Relaxed crystal structures

PdAu2Zn (I4/mmm), relaxed in r2SCAN:
{"group": "I4/mmm", "cell": {"a": 4.022, "c": 15.788}, "sites": [["Pd", "4c", 0, 0.5, 0], ["Au", "4d", 0, 0.5, 0.25], ["Au", "4e", 0, 0, 0.1209], ["Zn", "4e", 0, 0, 0.3861]]}

Pd3Au2Bi (P4/mmm), relaxed in r2SCAN:
{"group": "P4/mmm", "cell": {"a": 4.477, "c": 10.498}, "sites": [["Pd", "2f", 0, 0.5, 0], ["Pd", "4i", 0, 0.5, 0.3392], ["Bi", "2g", 0, 0, 0.177], ["Au", "2h", 0.5, 0.5, 0.1671], ["Au", "1b", 0, 0, 0.5], ["Au", "1d", 0.5, 0.5, 0.5]]}

Pd4Au3Sn (I4/mmm), relaxed in r2SCAN:
{"group": "I4/mmm", "cell": {"a": 4.223, "c": 14.783}, "sites": [["Pd", "8g", 0, 0.5, 0.123], ["Au", "2a", 0, 0, 0], ["Au", "4e", 0, 0, 0.2488], ["Sn", "2b", 0, 0, 0.5]]}

YPd7Au4 (P-1), relaxed in r2SCAN:
{"group": "P-1", "cell": {"a": 4.955, "b": 5.711, "c": 7.614, "alpha": 101.83, "beta": 109.25, "gamma": 90.32}, "sites": [["Y", "1a", 0, 0, 0], ["Pd", "1c", 0, 0.5, 0], ["Pd", "2i", 0.0001, 0.6689, 0.6684], ["Pd", "2i", 0.4957, 0.9191, 0.6675], ["Pd", "2i", 0.4995, 0.7456, 0.9997], ["Au", "2i", 0.0035, 0.1727, 0.6639], ["Au", "2i", 0.4948, 0.5774, 0.3298]]}

YPd7Au4 (P4/mmm), relaxed in r2SCAN:
{"group": "P4/mmm", "cell": {"a": 4.07, "c": 11.982}, "sites": [["Y", "1a", 0, 0, 0], ["Pd", "1c", 0.5, 0.5, 0], ["Pd", "4i", 0, 0.5, 0.1694], ["Pd", "2g", 0, 0, 0.3335], ["Au", "2h", 0.5, 0.5, 0.3286], ["Au", "2e", 0, 0.5, 0.5]]}
